Relaxed structures from a DFT study of these cases:
- a 2-atom W cluster on bare InP(110)
- a single W adatom on bare InP(110)
- a 3-atom W cluster on bare InP(110)

They can include metastable forms and reference structures, such as a clean host or a free molecule. Learned potentials proposed many of the starting structures, and made any amorphous part.

A slab (In30P30W), relaxed in r2SCAN+rVV10 with the first 24 atoms held:
61
Lattice="12.4857 0 0 0 11.7716 0 0 0 27.3" pbc="T T F"
P 2.081 1.657 2.001
P 6.243 1.657 2.001
P 10.405 1.657 2.001
P 2.081 7.543 2.001
P 6.243 7.543 2.001
P 10.405 7.543 2.001
In 0 0.414 2.651
In 4.162 0.414 2.651
In 8.324 0.414 2.651
In 0 6.3 2.651
In 4.162 6.3 2.651
In 8.324 6.3 2.651
In 2.081 2.927 4.232
In 6.243 2.927 4.232
In 10.405 2.927 4.232
In 2.081 8.813 4.232
In 6.243 8.813 4.232
In 10.405 8.813 4.232
P 0 4.406 4.312
P 4.162 4.406 4.312
P 8.324 4.406 4.312
P 0 10.292 4.312
P 4.162 10.292 4.312
P 8.324 10.292 4.312
P 10.422 1.394 6.275
P 2.098 1.477 6.339
In 12.473 5.991 6.338
P 6.244 1.492 6.389
In 4.151 5.881 6.404
In 8.313 5.959 6.366
P 2.091 7.403 6.401
P 6.225 7.412 6.387
In 4.175 11.744 6.41
In 8.305 11.743 6.406
P 10.405 7.481 6.477
In 0.063 11.697 6.476
In 10.159 2.953 8.205
P 12.355 4.363 8.419
P 8.172 4.457 8.423
In 6.108 2.935 8.518
P 4.023 4.382 8.477
P 4.214 10.249 8.463
P 8.419 10.3 8.528
In 2.034 2.755 8.552
In 2.08 8.8 8.577
In 6.3 8.812 8.561
In 10.611 8.885 8.732
P 0.161 10.472 8.696
In 8.046 0.426 10.125
In 4.153 6.287 10.146
In 8.385 6.306 10.148
In 3.95 0.353 10.172
W 12.208 2.922 10.358
In 1.113 0.539 10.483
P 10.274 1.738 10.501
In 0.04 6.001 10.536
P 6.036 1.707 10.793
P 2.076 7.496 10.773
P 6.265 7.502 10.761
P 10.469 7.474 10.845
P 0.366 3.916 12.197

A slab (In30P30W), relaxed in PBEsol with the first 24 atoms held:
61
Lattice="12.4857 0 0 0 11.7716 0 0 0 27.3" pbc="T T F"
P 2.081 1.657 2.001
P 6.243 1.657 2.001
P 10.405 1.657 2.001
P 2.081 7.543 2.001
P 6.243 7.543 2.001
P 10.405 7.543 2.001
In 0 0.414 2.651
In 4.162 0.414 2.651
In 8.324 0.414 2.651
In 0 6.3 2.651
In 4.162 6.3 2.651
In 8.324 6.3 2.651
In 2.081 2.927 4.232
In 6.243 2.927 4.232
In 10.405 2.927 4.232
In 2.081 8.813 4.232
In 6.243 8.813 4.232
In 10.405 8.813 4.232
P 0 4.406 4.312
P 4.162 4.406 4.312
P 8.324 4.406 4.312
P 0 10.292 4.312
P 4.162 10.292 4.312
P 8.324 10.292 4.312
P 10.423 1.39 6.263
P 2.098 1.48 6.336
In 12.474 6.004 6.324
P 6.24 1.491 6.38
In 4.152 5.891 6.393
In 8.312 5.967 6.356
P 2.094 7.41 6.396
P 6.224 7.419 6.383
In 4.171 11.746 6.404
In 8.303 11.75 6.397
P 10.402 7.486 6.47
In 0.067 11.702 6.468
In 10.156 2.954 8.185
P 12.359 4.358 8.389
P 8.174 4.46 8.406
In 6.112 2.943 8.496
P 4.027 4.386 8.456
In 6.294 8.823 8.549
P 4.204 10.253 8.458
P 8.416 10.299 8.51
In 2.052 2.749 8.555
In 2.077 8.799 8.57
In 10.609 8.885 8.717
P 0.161 10.469 8.684
In 3.934 0.41 10.105
In 8.033 0.442 10.082
In 4.15 6.3 10.107
In 8.38 6.325 10.11
W 12.198 2.933 10.318
In 1.085 0.547 10.454
P 10.288 1.713 10.46
In 0.029 5.984 10.498
P 6.26 7.51 10.742
P 6.034 1.729 10.77
P 2.064 7.483 10.757
P 10.47 7.472 10.826
P 0.336 3.923 12.172

A slab (In30P30W), relaxed in rev-vdW-DF2 with the first 24 atoms held:
61
Lattice="12.4857 0 0 0 11.7716 0 0 0 27.3" pbc="T T F"
P 2.081 1.657 2.001
P 6.243 1.657 2.001
P 10.405 1.657 2.001
P 2.081 7.543 2.001
P 6.243 7.543 2.001
P 10.405 7.543 2.001
In 0 0.414 2.651
In 4.162 0.414 2.651
In 8.324 0.414 2.651
In 0 6.3 2.651
In 4.162 6.3 2.651
In 8.324 6.3 2.651
In 2.081 2.927 4.232
In 6.243 2.927 4.232
In 10.405 2.927 4.232
In 2.081 8.813 4.232
In 6.243 8.813 4.232
In 10.405 8.813 4.232
P 0 4.406 4.312
P 4.162 4.406 4.312
P 8.324 4.406 4.312
P 0 10.292 4.312
P 4.162 10.292 4.312
P 8.324 10.292 4.312
P 10.431 1.394 6.293
P 2.096 1.499 6.379
P 6.239 1.505 6.418
In 4.148 5.872 6.436
In 8.308 5.955 6.394
In 12.469 5.991 6.365
P 2.093 7.417 6.437
P 6.218 7.423 6.417
In 4.166 11.741 6.438
In 8.3 11.745 6.431
P 10.398 7.49 6.508
In 0.077 11.687 6.508
In 10.174 2.931 8.256
P 4.026 4.388 8.535
P 12.392 4.355 8.504
P 8.194 4.468 8.478
P 4.206 10.273 8.527
In 6.126 2.936 8.578
In 2.078 8.799 8.642
In 6.286 8.802 8.622
P 8.413 10.295 8.565
In 2.086 2.67 8.686
In 10.611 8.873 8.79
P 0.149 10.479 8.758
In 3.922 0.416 10.237
In 8.015 0.394 10.216
In 4.159 6.283 10.244
In 8.39 6.305 10.25
W 12.201 2.944 10.437
P 10.296 1.703 10.566
In 0.05 6.022 10.649
In 1.05 0.484 10.69
P 6.046 1.754 10.903
P 2.088 7.538 10.89
P 6.27 7.536 10.873
P 10.472 7.513 10.961
P 0.335 3.921 12.312

A slab (In30P30W2), relaxed in r2SCAN+rVV10 with the first 24 atoms held:
62
Lattice="12.4857 0 0 0 11.7716 0 0 0 27.3" pbc="T T F"
P 2.081 1.657 2.001
P 6.243 1.657 2.001
P 10.405 1.657 2.001
P 2.081 7.543 2.001
P 6.243 7.543 2.001
P 10.405 7.543 2.001
In 0 0.414 2.651
In 4.162 0.414 2.651
In 8.324 0.414 2.651
In 0 6.3 2.651
In 4.162 6.3 2.651
In 8.324 6.3 2.651
In 2.081 2.927 4.232
In 6.243 2.927 4.232
In 10.405 2.927 4.232
In 2.081 8.813 4.232
In 6.243 8.813 4.232
In 10.405 8.813 4.232
P 0 4.406 4.312
P 4.162 4.406 4.312
P 8.324 4.406 4.312
P 0 10.292 4.312
P 4.162 10.292 4.312
P 8.324 10.292 4.312
P 6.245 7.278 6.238
In 4.145 0.062 6.34
P 6.253 1.486 6.35
In 12.474 0.02 6.394
P 10.411 1.522 6.413
In 8.344 5.831 6.418
In 12.465 5.915 6.392
P 2.089 7.369 6.365
P 10.371 7.426 6.434
In 8.329 11.77 6.413
P 2.074 1.536 6.45
In 4.162 5.798 6.492
P 4.558 10.222 8.309
In 6.236 2.88 8.489
In 10.481 3.06 8.497
P 8.336 4.379 8.509
P 0.127 4.477 8.498
In 1.926 8.757 8.495
P 12.38 10.34 8.512
In 2.259 2.985 8.617
In 6.266 7.985 8.646
P 8.247 10.41 8.618
P 4.297 4.512 8.706
In 10.312 8.779 8.66
W 6.177 10.886 9.788
In 12.423 0.532 10.117
In 12.464 6.475 10.068
In 8.612 0.584 10.287
In 8.159 6.301 10.255
W 4.036 8.85 10.277
P 6.183 1.308 10.617
In 3.114 11.348 10.693
In 5.239 6.167 10.755
P 2.329 7.357 10.779
P 1.995 1.757 10.86
P 10.522 1.946 10.856
P 10.348 7.534 10.873
P 5.892 9.497 11.575

A slab (In30P30W2, net moment 2 μB), relaxed in r2SCAN+rVV10 with the first 24 atoms held:
62
Lattice="12.4857 0 0 0 11.7716 0 0 0 27.3" pbc="T T F"
P 2.081 1.657 2.001
P 6.243 1.657 2.001
P 10.405 1.657 2.001
P 2.081 7.543 2.001
P 6.243 7.543 2.001
P 10.405 7.543 2.001
In 0 0.414 2.651
In 4.162 0.414 2.651
In 8.324 0.414 2.651
In 0 6.3 2.651
In 4.162 6.3 2.651
In 8.324 6.3 2.651
In 2.081 2.927 4.232
In 6.243 2.927 4.232
In 10.405 2.927 4.232
In 2.081 8.813 4.232
In 6.243 8.813 4.232
In 10.405 8.813 4.232
P 0 4.406 4.312
P 4.162 4.406 4.312
P 8.324 4.406 4.312
P 0 10.292 4.312
P 4.162 10.292 4.312
P 8.324 10.292 4.312
In 0.044 0.092 6.34
P 10.381 7.254 6.269
In 4.186 0.041 6.381
P 6.275 1.498 6.423
P 10.422 1.516 6.35
P 2.114 1.57 6.441
In 8.281 5.799 6.432
In 4.189 5.903 6.415
P 2.054 7.356 6.353
P 6.263 7.422 6.439
In 8.387 11.765 6.398
In 12.468 5.807 6.461
In 1.975 8.93 8.332
P 11.92 10.299 8.274
P 8.487 10.241 8.433
In 10.491 2.877 8.506
P 8.32 4.301 8.531
P 4.107 4.454 8.536
P 4.119 10.332 8.473
In 6.22 2.893 8.608
In 1.946 3.034 8.598
In 10.193 8.15 8.619
In 6.271 8.897 8.598
P 12.397 4.559 8.67
In 8.343 6.386 10.008
W 10.268 10.851 10.046
In 4.094 6.464 10.094
In 4.096 0.443 10.153
W 12.456 9.057 10.318
In 0.436 0.049 10.54
P 10.519 1.337 10.607
P 1.779 7.648 10.698
P 2.123 1.789 10.847
In 11.45 6.118 10.761
P 6.216 7.599 10.817
In 7.88 0.035 10.864
P 6.077 1.734 10.908
P 10.806 9.517 11.866

A slab (In30P30W2), relaxed in PBEsol with the first 24 atoms held:
62
Lattice="12.4857 0 0 0 11.7716 0 0 0 27.3" pbc="T T F"
P 2.081 1.657 2.001
P 6.243 1.657 2.001
P 10.405 1.657 2.001
P 2.081 7.543 2.001
P 6.243 7.543 2.001
P 10.405 7.543 2.001
In 0 0.414 2.651
In 4.162 0.414 2.651
In 8.324 0.414 2.651
In 0 6.3 2.651
In 4.162 6.3 2.651
In 8.324 6.3 2.651
In 2.081 2.927 4.232
In 6.243 2.927 4.232
In 10.405 2.927 4.232
In 2.081 8.813 4.232
In 6.243 8.813 4.232
In 10.405 8.813 4.232
P 0 4.406 4.312
P 4.162 4.406 4.312
P 8.324 4.406 4.312
P 0 10.292 4.312
P 4.162 10.292 4.312
P 8.324 10.292 4.312
P 6.245 7.29 6.239
In 4.155 0.065 6.324
P 6.249 1.497 6.348
In 8.331 0.023 6.38
In 12.473 0.027 6.389
P 10.412 1.532 6.41
In 8.339 5.836 6.403
In 12.466 5.91 6.395
P 2.078 7.378 6.365
P 10.364 7.423 6.43
P 2.079 1.537 6.453
In 4.153 5.826 6.492
P 4.589 10.137 8.214
In 6.206 2.88 8.487
In 10.464 3.056 8.499
P 8.31 4.371 8.49
P 0.094 4.49 8.513
In 1.833 8.724 8.527
P 12.32 10.333 8.492
In 2.218 3.014 8.603
In 6.525 8.085 8.616
P 8.196 10.445 8.572
P 4.281 4.531 8.71
In 10.259 8.765 8.659
W 6.129 10.93 9.761
In 0.001 6.603 9.967
In 12.387 0.52 10.073
W 4.095 8.851 10.156
In 8.553 0.563 10.331
In 8.174 6.236 10.269
In 3.194 11.388 10.443
P 6.127 1.33 10.627
In 5.271 6.223 10.683
P 2.463 7.313 10.741
P 1.977 1.709 10.815
P 10.488 1.922 10.844
P 10.306 7.524 10.873
P 5.875 9.487 11.533

A slab (In30P30W2), relaxed in rev-vdW-DF2 with the first 24 atoms held:
62
Lattice="12.4857 0 0 0 11.7716 0 0 0 27.3" pbc="T T F"
P 2.081 1.657 2.001
P 6.243 1.657 2.001
P 10.405 1.657 2.001
P 2.081 7.543 2.001
P 6.243 7.543 2.001
P 10.405 7.543 2.001
In 0 0.414 2.651
In 4.162 0.414 2.651
In 8.324 0.414 2.651
In 0 6.3 2.651
In 4.162 6.3 2.651
In 8.324 6.3 2.651
In 2.081 2.927 4.232
In 6.243 2.927 4.232
In 10.405 2.927 4.232
In 2.081 8.813 4.232
In 6.243 8.813 4.232
In 10.405 8.813 4.232
P 0 4.406 4.312
P 4.162 4.406 4.312
P 8.324 4.406 4.312
P 0 10.292 4.312
P 4.162 10.292 4.312
P 8.324 10.292 4.312
P 6.25 7.312 6.297
In 12.471 0.011 6.424
In 4.135 0.066 6.361
P 6.252 1.495 6.379
P 10.402 1.521 6.436
In 8.342 5.829 6.45
In 12.467 5.905 6.427
P 2.098 7.37 6.391
In 8.321 11.751 6.443
P 2.062 1.549 6.475
In 4.175 5.785 6.523
P 10.375 7.435 6.465
P 4.546 10.263 8.384
In 6.227 2.879 8.544
In 10.476 3.041 8.547
P 0.13 4.469 8.55
P 8.337 4.39 8.575
In 1.949 8.728 8.562
P 12.394 10.339 8.564
In 2.273 2.977 8.67
In 10.315 8.768 8.726
P 8.2 10.383 8.656
P 4.294 4.54 8.783
In 6.218 7.889 8.769
W 6.171 10.918 9.867
In 0.018 6.493 10.128
In 12.429 0.526 10.207
In 8.623 0.542 10.389
In 8.204 6.295 10.386
W 4.048 8.871 10.377
P 6.168 1.328 10.724
In 3.124 11.376 10.803
P 10.517 1.96 10.948
P 2.402 7.339 10.932
P 1.992 1.801 10.972
In 5.23 6.089 11.04
P 10.391 7.567 10.991
P 5.918 9.491 11.662

A slab (In30P30W3), relaxed in r2SCAN+rVV10 with the first 24 atoms held:
63
Lattice="12.4857 0 0 0 11.7716 0 0 0 27.3" pbc="T T F"
P 2.081 1.657 2.001
P 6.243 1.657 2.001
P 10.405 1.657 2.001
P 2.081 7.543 2.001
P 6.243 7.543 2.001
P 10.405 7.543 2.001
In 0 0.414 2.651
In 4.162 0.414 2.651
In 8.324 0.414 2.651
In 0 6.3 2.651
In 4.162 6.3 2.651
In 8.324 6.3 2.651
In 2.081 2.927 4.232
In 6.243 2.927 4.232
In 10.405 2.927 4.232
In 2.081 8.813 4.232
In 6.243 8.813 4.232
In 10.405 8.813 4.232
P 0 4.406 4.312
P 4.162 4.406 4.312
P 8.324 4.406 4.312
P 0 10.292 4.312
P 4.162 10.292 4.312
P 8.324 10.292 4.312
P 10.404 7.263 6.233
In 0.021 0.095 6.316
In 8.301 0.096 6.315
In 4.161 0.055 6.4
P 10.404 1.538 6.386
P 2.088 7.331 6.356
P 6.235 7.33 6.355
P 2.09 1.576 6.453
P 6.232 1.576 6.454
In 0.014 5.797 6.464
In 4.162 5.802 6.451
In 8.309 5.797 6.465
In 10.405 8.238 8.522
In 2.163 8.723 8.492
In 6.156 8.719 8.491
P 4.16 10.386 8.512
P 8.656 10.521 8.459
P 12.146 10.522 8.46
In 10.402 2.832 8.618
P 8.375 4.437 8.633
P 12.43 4.437 8.631
P 4.16 4.485 8.641
In 2.05 2.996 8.662
In 6.27 2.997 8.664
In 4.163 6.807 9.923
W 10.403 11.085 9.939
In 4.162 0.535 10.197
W 0.122 9.066 10.296
W 8.198 9.072 10.293
In 8.982 6.26 10.42
In 11.824 6.256 10.418
P 10.395 1.42 10.835
In 0.625 11.7 10.896
In 7.707 11.709 10.904
P 2.172 1.838 10.955
P 6.148 1.84 10.959
P 1.677 7.573 11.115
P 6.646 7.578 11.117
P 10.404 9.303 11.429

A slab (In30P30W3), relaxed in PBEsol with the first 24 atoms held:
63
Lattice="12.4857 0 0 0 11.7716 0 0 0 27.3" pbc="T T F"
P 2.081 1.657 2.001
P 6.243 1.657 2.001
P 10.405 1.657 2.001
P 2.081 7.543 2.001
P 6.243 7.543 2.001
P 10.405 7.543 2.001
In 0 0.414 2.651
In 4.162 0.414 2.651
In 8.324 0.414 2.651
In 0 6.3 2.651
In 4.162 6.3 2.651
In 8.324 6.3 2.651
In 2.081 2.927 4.232
In 6.243 2.927 4.232
In 10.405 2.927 4.232
In 2.081 8.813 4.232
In 6.243 8.813 4.232
In 10.405 8.813 4.232
P 0 4.406 4.312
P 4.162 4.406 4.312
P 8.324 4.406 4.312
P 0 10.292 4.312
P 4.162 10.292 4.312
P 8.324 10.292 4.312
P 10.405 7.252 6.22
In 0.021 0.116 6.296
In 8.303 0.117 6.295
P 2.086 7.321 6.341
P 6.238 7.321 6.34
In 4.162 0.057 6.393
P 2.097 1.584 6.449
P 6.228 1.584 6.449
P 10.405 1.552 6.387
In 4.162 5.806 6.444
In 0.013 5.792 6.463
In 8.31 5.792 6.463
In 6.201 8.741 8.449
P 8.684 10.555 8.435
P 12.129 10.552 8.435
In 10.407 8.284 8.479
In 2.126 8.739 8.452
P 4.163 10.353 8.483
In 10.404 2.831 8.623
P 8.376 4.438 8.634
P 12.433 4.435 8.634
P 4.162 4.509 8.639
In 2.064 3.005 8.653
In 6.26 3.006 8.653
In 4.164 6.861 9.891
W 10.407 11.109 9.94
In 4.164 0.515 10.139
W 0.106 9.086 10.262
W 8.218 9.091 10.259
In 8.984 6.303 10.37
In 11.825 6.3 10.367
P 10.4 1.438 10.848
In 0.615 11.722 10.847
In 7.721 11.731 10.848
P 2.196 1.831 10.934
P 6.129 1.833 10.935
P 1.684 7.613 11.068
P 6.641 7.618 11.07
P 10.406 9.291 11.405

A slab (In30P30W3), relaxed in rev-vdW-DF2 with the first 24 atoms held:
63
Lattice="12.4857 0 0 0 11.7716 0 0 0 27.3" pbc="T T F"
P 2.081 1.657 2.001
P 6.243 1.657 2.001
P 10.405 1.657 2.001
P 2.081 7.543 2.001
P 6.243 7.543 2.001
P 10.405 7.543 2.001
In 0 0.414 2.651
In 4.162 0.414 2.651
In 8.324 0.414 2.651
In 0 6.3 2.651
In 4.162 6.3 2.651
In 8.324 6.3 2.651
In 2.081 2.927 4.232
In 6.243 2.927 4.232
In 10.405 2.927 4.232
In 2.081 8.813 4.232
In 6.243 8.813 4.232
In 10.405 8.813 4.232
P 0 4.406 4.312
P 4.162 4.406 4.312
P 8.324 4.406 4.312
P 0 10.292 4.312
P 4.162 10.292 4.312
P 8.324 10.292 4.312
In 0.02 0.093 6.344
In 8.305 0.094 6.344
P 10.404 7.278 6.27
In 4.162 0.04 6.435
P 10.405 1.555 6.42
P 2.09 7.324 6.367
P 6.233 7.324 6.366
P 2.094 1.582 6.481
P 6.23 1.583 6.481
In 0.009 5.784 6.499
In 4.162 5.776 6.498
In 8.314 5.784 6.499
In 2.102 8.722 8.514
In 6.222 8.723 8.513
P 8.67 10.561 8.541
P 12.14 10.56 8.541
In 10.406 8.233 8.591
P 4.162 10.355 8.561
In 10.404 2.817 8.693
In 2.064 2.983 8.72
In 6.26 2.984 8.721
P 8.371 4.441 8.7
P 12.438 4.439 8.699
P 4.162 4.501 8.724
W 10.406 11.116 10.044
In 4.164 6.876 10.076
In 4.162 0.514 10.276
W 0.13 9.073 10.391
W 8.193 9.076 10.389
In 8.971 6.257 10.544
In 11.837 6.254 10.544
P 10.401 1.446 10.966
In 0.653 11.699 11.028
In 7.678 11.705 11.029
P 2.19 1.871 11.066
P 6.134 1.871 11.067
P 1.674 7.649 11.322
P 6.65 7.653 11.324
P 10.406 9.318 11.537
